Relaxed structures: PbHf0.25Ge0.75O3/NaSbO3 on SrTiO3(001)

Each layer is strained to the substrate's lattice, and an alloy is one ordered cell. In a superlattice, the layers' middles were held while the interfaces relaxed.

Bulk PbHf0.25Ge0.75O3, strained in its (001) plane, started from a⁻a⁻c⁻ tilts (PbHf0.25Ge0.75O3), relaxed in r2SCAN:
{"group": "P-1", "cell": {"a": 5.524, "b": 5.524, "c": 7.845, "alpha": 90.01, "beta": 90.03, "gamma": 90.0}, "sites": [["Ge", "1b", 0, 0, 0.5], ["Ge", "1e", 0.5, 0.5, 0], ["Ge", "1h", 0.5, 0.5, 0.5], ["Hf", "1a", 0, 0, 0], ["O", "2i", 0.0035, 0.0002, 0.2646], ["O", "2i", 0.2481, 0.7489, 0.5022], ["O", "2i", 0.2512, 0.2481, 0.5024], ["O", "2i", 0.2618, 0.2635, 0.998], ["O", "2i", 0.2635, 0.7382, 0.9982], ["O", "2i", 0.4934, 0.4995, 0.26], ["Pb", "2i", 0.0032, 0.5001, 0.2612], ["Pb", "2i", 0.4989, 0.9996, 0.7388]]}

A superlattice of the two layers (10 Ge, 3 Hf, 11 Na, 72 O, 13 Pb and 11 Sb atoms), relaxed in r2SCAN:
120
Lattice="5.524 0 0 0 5.524 0 -0.019 0 46.4912" pbc="T T T"
Ge 2.739 2.748 0.039
Sb 5.519 5.517 0.029
O 4.005 1.302 0.175
O 4.22 4.017 0.169
Na 5.5 2.634 1.831
O 2.352 2.847 1.847
Na 2.782 5.363 1.831
O 0.439 0.098 1.914
O 3.913 1.148 3.464
O 4.374 3.921 3.462
Sb 2.765 2.757 3.775
Sb 5.514 5.522 3.823
O 1.156 1.589 4.129
O 1.599 4.348 4.122
Na 2.713 0.185 5.705
O 3.237 2.645 5.71
Na 0.043 2.942 5.709
O 5.035 5.403 5.728
O 1.167 1.585 7.289
O 1.595 4.347 7.289
Sb 0 0 7.634
Sb 2.762 2.762 7.634
O 3.929 1.177 7.979
O 4.357 3.939 7.979
O 0.491 0.118 9.542
Na 5.479 2.575 9.542
O 2.271 2.88 9.542
Na 2.807 5.337 9.542
O 3.929 1.177 11.106
O 4.357 3.939 11.106
Sb 0 0 11.451
Sb 2.762 2.762 11.451
O 1.167 1.585 11.796
O 1.595 4.347 11.796
Na 2.717 0.187 13.359
O 3.253 2.644 13.359
Na 0.045 2.949 13.359
O 5.033 5.406 13.359
O 1.17 1.586 14.903
O 1.599 4.349 14.933
Sb 0 0.005 15.25
Sb 2.766 2.759 15.261
O 3.932 1.175 15.602
O 4.361 3.941 15.607
O 0.481 0.156 17.146
Na 5.496 2.591 17.161
O 2.293 2.837 17.165
Na 2.796 5.33 17.15
O 4.352 3.941 18.727
O 3.912 1.15 18.782
Sb 0.004 5.518 19.033
Sb 2.764 2.752 19.082
O 1.608 4.366 19.268
O 1.148 1.608 19.399
O 3.112 2.798 21.009
O 5.295 5.429 20.961
Pb 2.762 0.021 21.171
Na 0.013 2.817 21.196
O 1.442 1.478 22.878
O 1.468 4.085 22.895
Hf 0.008 0.01 23.005
Ge 2.781 2.772 23.015
O 4.068 1.441 23.113
O 4.078 4.088 23.144
Pb 0.014 2.772 25.031
O 2.622 2.753 25.028
O 0.074 0.008 25.073
Pb 2.805 0.003 25.054
O 4.134 1.383 26.849
O 4.128 4.148 26.839
Ge 0.011 0.005 26.905
Ge 2.743 2.763 26.905
O 1.371 1.38 26.982
O 1.365 4.14 26.969
O 5.457 5.52 28.739
Pb 2.754 0.002 28.772
O 2.833 2.767 28.782
Pb 5.486 2.764 28.768
Hf -0.007 0 30.8
O 1.445 1.449 30.781
O 4.067 1.452 30.818
Ge 2.755 2.762 30.8
O 1.442 4.072 30.782
O 4.064 4.075 30.819
Pb 2.761 0.001 32.849
Pb 0.011 2.762 32.85
O 2.71 2.76 32.84
O 0.014 0.001 32.876
Ge -0.01 0 34.723
O 1.363 1.385 34.746
O 4.129 1.373 34.702
Ge 2.752 2.762 34.723
O 4.141 4.139 34.7
O 1.375 4.151 34.744
O 2.794 2.764 36.606
Pb 5.493 2.762 36.596
Pb 2.742 5.523 36.596
O 5.49 5.523 36.569
O 1.439 1.453 38.621
Ge 2.745 2.762 38.636
O 1.436 4.073 38.618
Hf -0.013 0.004 38.66
O 4.063 1.461 38.691
O 4.052 4.08 38.692
O 0.057 0.011 40.744
Pb 0.024 2.752 40.725
O 2.629 2.803 40.736
Pb 2.754 5.474 40.724
O 4.136 1.396 42.507
O 4.117 4.173 42.511
Ge 5.492 0.006 42.601
Ge 2.762 2.756 42.61
O 1.349 1.395 42.69
O 1.351 4.171 42.694
Pb 2.712 0.005 44.499
O 5.343 0.021 44.508
Pb -0.01 2.774 44.498
O 2.904 2.775 44.526
O 1.291 1.492 46.245
O 1.466 4.208 46.248
